Relaxed structures: Zr5C3N2

One point defect at a time was put into Zr5C3N2: N vacancy; Zr vacancy (site 2 of 3); H interstitial. The perfect cell has 40 atoms. Its lattice was held, and the atoms relaxed.

Zr5C3N2 (R-3m), relaxed in r2SCAN:
{"group": "R-3m", "cell": {"a": 3.297, "c": 40.427}, "sites": [["C", "3b", 0, 0, 0.5], ["C", "6c", 0, 0, 0.2989], ["N", "6c", 0, 0, 0.1003], ["Zr", "3a", 0, 0, 0], ["Zr", "6c", 0, 0, 0.1994], ["Zr", "6c", 0, 0, 0.3996]]}

Zr5C3N2 (R-3m), relaxed in PBEsol:
{"group": "R-3m", "cell": {"a": 3.272, "c": 40.067}, "sites": [["C", "3b", 0, 0, 0.5], ["C", "6c", 0, 0, 0.299], ["N", "6c", 0, 0, 0.1003], ["Zr", "3a", 0, 0, 0], ["Zr", "6c", 0, 0, 0.1996], ["Zr", "6c", 0, 0, 0.3998]]}

A neutral N vacancy in Zr5C3N2 (R-3m), 40-atom cell, relaxed in r2SCAN:
{"group": "R3m", "cell": {"a": 6.595, "c": 40.427}, "sites": [["C", "3a", 0, 0, 0.2986], ["C", "3a", 0, 0, 0.5003], ["C", "3a", 0, 0, 0.7012], ["C", "9b", 0.1667, 0.3335, 0.0346], ["C", "9b", 0.1668, 0.3336, 0.8332], ["C", "9b", 0.1669, 0.3338, 0.6322], ["N", "3a", 0, 0, 0.1001], ["N", "9b", 0.0003, 0.5001, 0.8998], ["N", "9b", 0.1671, 0.3343, 0.4335], ["Zr", "3a", 0, 0, 0.1999], ["Zr", "3a", 0, 0, 0.3994], ["Zr", "3a", 0, 0, 0.6002], ["Zr", "3a", 0, 0, 0.8012], ["Zr", "3a", 0, 0, 0.9993], ["Zr", "9b", 0.0001, 0.5, 0.3995], ["Zr", "9b", 0.0009, 0.5005, 0.8006], ["Zr", "9b", 0.0093, 0.5046, 0.1991], ["Zr", "9b", 0.1674, 0.3347, 0.3334], ["Zr", "9b", 0.1711, 0.3423, 0.9341]]}

A neutral N vacancy in Zr5C3N2 (R-3m), 40-atom cell, relaxed in PBEsol:
{"group": "R3m", "cell": {"a": 6.543, "c": 40.067}, "sites": [["C", "3a", 0, 0, 0.2987], ["C", "3a", 0, 0, 0.5003], ["C", "3a", 0, 0, 0.701], ["C", "9b", 0.0001, 0.5, 0.5], ["C", "9b", 0.1667, 0.3335, 0.0344], ["C", "9b", 0.167, 0.334, 0.6323], ["N", "3a", 0, 0, 0.1001], ["N", "9b", 0.0002, 0.5001, 0.8998], ["N", "9b", 0.1671, 0.3342, 0.4335], ["Zr", "3a", 0, 0, 0.2], ["Zr", "3a", 0, 0, 0.3996], ["Zr", "3a", 0, 0, 0.6], ["Zr", "3a", 0, 0, 0.801], ["Zr", "3a", 0, 0, 0.9994], ["Zr", "9b", 0.0001, 0.5001, 0.3997], ["Zr", "9b", 0.0009, 0.5005, 0.8004], ["Zr", "9b", 0.0092, 0.5046, 0.1991], ["Zr", "9b", 0.1674, 0.3347, 0.3334], ["Zr", "9b", 0.1711, 0.3422, 0.934]]}

A neutral Zr vacancy (site 2 of 3) in Zr5C3N2 (R-3m), 40-atom cell, relaxed in r2SCAN:
{"group": "R3m", "cell": {"a": 6.595, "c": 40.427}, "sites": [["C", "3a", 0, 0, 0.299], ["C", "3a", 0, 0, 0.4994], ["C", "3a", 0, 0, 0.7016], ["C", "9b", 0.0003, 0.5001, 0.2989], ["C", "9b", 0.0033, 0.5017, 0.7007], ["C", "9b", 0.173, 0.346, 0.835], ["N", "3a", 0, 0, 0.1012], ["N", "3a", 0, 0, 0.8989], ["N", "9b", 0.0181, 0.509, 0.0983], ["N", "9b", 0.1676, 0.3352, 0.2336], ["Zr", "3a", 0, 0, 0.0009], ["Zr", "3a", 0, 0, 0.1996], ["Zr", "3a", 0, 0, 0.3997], ["Zr", "3a", 0, 0, 0.5998], ["Zr", "9b", 0.0001, 0.5001, 0.6003], ["Zr", "9b", 0.0064, 0.5032, 0.4015], ["Zr", "9b", 0.1667, 0.3335, 0.1334], ["Zr", "9b", 0.1667, 0.3335, 0.3338], ["Zr", "9b", 0.1702, 0.3405, 0.5311]]}

A neutral Zr vacancy (site 2 of 3) in Zr5C3N2 (R-3m), 40-atom cell, relaxed in PBEsol:
{"group": "R3m", "cell": {"a": 6.543, "c": 40.067}, "sites": [["C", "3a", 0, 0, 0.2991], ["C", "3a", 0, 0, 0.4995], ["C", "3a", 0, 0, 0.7015], ["C", "9b", 0.0003, 0.5001, 0.299], ["C", "9b", 0.003, 0.5015, 0.7007], ["C", "9b", 0.1722, 0.3444, 0.8347], ["N", "3a", 0, 0, 0.1011], ["N", "3a", 0, 0, 0.8991], ["N", "9b", 0.0164, 0.5082, 0.0985], ["N", "9b", 0.1674, 0.3348, 0.2335], ["Zr", "3a", 0, 0, 0.0007], ["Zr", "3a", 0, 0, 0.1997], ["Zr", "3a", 0, 0, 0.3998], ["Zr", "3a", 0, 0, 0.5997], ["Zr", "9b", 0.0002, 0.5001, 0.6001], ["Zr", "9b", 0.0058, 0.5029, 0.4016], ["Zr", "9b", 0.1668, 0.3336, 0.3337], ["Zr", "9b", 0.1668, 0.3336, 0.1333], ["Zr", "9b", 0.1698, 0.3395, 0.5314]]}

A neutral H interstitial in Zr5C3N2 (R-3m), 40-atom cell, relaxed in r2SCAN:
41
Lattice="3.2974 5.7113 0 -3.2974 5.7113 0 -3.2974 -1.9038 13.4757" pbc="T T T"
H 0.889 4.326 0.98
C -0.035 3.792 1.393
C -1.648 6.669 1.376
C 1.656 6.673 1.387
C 0.008 9.528 1.387
Zr 0.015 1.899 2.675
Zr -1.65 4.782 2.675
Zr 1.701 4.795 2.743
Zr 0.013 7.628 2.666
N -1.638 2.867 4.04
N -3.293 5.719 4.041
N 0.008 5.723 4.045
N -1.639 8.576 4.045
Zr -1.646 0.966 5.413
Zr -3.288 3.811 5.413
Zr 0.004 3.815 5.408
Zr -1.642 6.672 5.403
C -1.645 -0.945 6.728
C -3.293 1.911 6.729
C 0.005 1.913 6.728
C -1.643 4.766 6.728
Zr -1.646 2.863 8.049
Zr -3.295 5.718 8.046
Zr 0.001 5.719 8.046
Zr -1.646 8.572 8.046
N -1.648 0.958 9.405
N -3.297 3.812 9.405
N 0.001 3.813 9.406
N -1.649 6.668 9.407
Zr -3.296 1.91 10.777
Zr -4.955 4.76 10.763
Zr -1.648 4.765 10.775
Zr -3.297 7.621 10.775
C -3.298 0.002 12.062
C -4.949 2.862 12.062
C -1.653 2.858 12.06
C -3.303 5.713 12.055
Zr -3.324 3.861 13.418
Zr -4.917 6.621 13.418
Zr -1.653 6.666 13.448
Zr -0.01 3.807 13.46

A neutral H interstitial in Zr5C3N2 (R-3m), 40-atom cell, relaxed in PBEsol:
41
Lattice="3.2716 5.6665 0 -3.2716 5.6665 0 -3.2716 -1.8888 13.3558" pbc="T T T"
H 0.918 4.313 0.961
C -0.028 3.767 1.372
C -1.636 6.616 1.359
C 1.64 6.619 1.368
C 0.005 9.452 1.368
Zr 0.013 1.886 2.66
Zr -1.636 4.743 2.66
Zr 1.683 4.754 2.727
Zr 0.011 7.567 2.652
N -1.627 2.844 4.005
N -3.265 5.676 4.01
N 0.006 5.678 4.01
N -1.627 8.507 4.01
Zr -1.63 6.619 5.348
Zr -1.633 0.958 5.358
Zr -3.263 3.781 5.358
Zr 0.003 3.785 5.354
C -1.633 -0.938 6.669
C -3.268 1.896 6.67
C 0.003 1.897 6.668
C -1.631 4.728 6.668
Zr -1.634 2.84 7.984
Zr -3.27 5.673 7.981
Zr 0.001 5.674 7.982
Zr -1.634 8.504 7.982
N -1.636 0.95 9.321
N -3.272 3.782 9.321
N -0.001 3.782 9.322
N -1.637 6.615 9.324
Zr -3.272 1.894 10.672
Zr -4.915 4.722 10.659
Zr -1.636 4.727 10.67
Zr -3.272 7.561 10.67
C -3.274 0.001 11.959
C -4.912 2.839 11.959
C -1.642 2.835 11.961
C -3.276 5.669 11.951
Zr -3.3 3.828 13.3
Zr -0.011 3.776 13.34
Zr -4.882 6.569 13.3
Zr -1.639 6.614 13.329
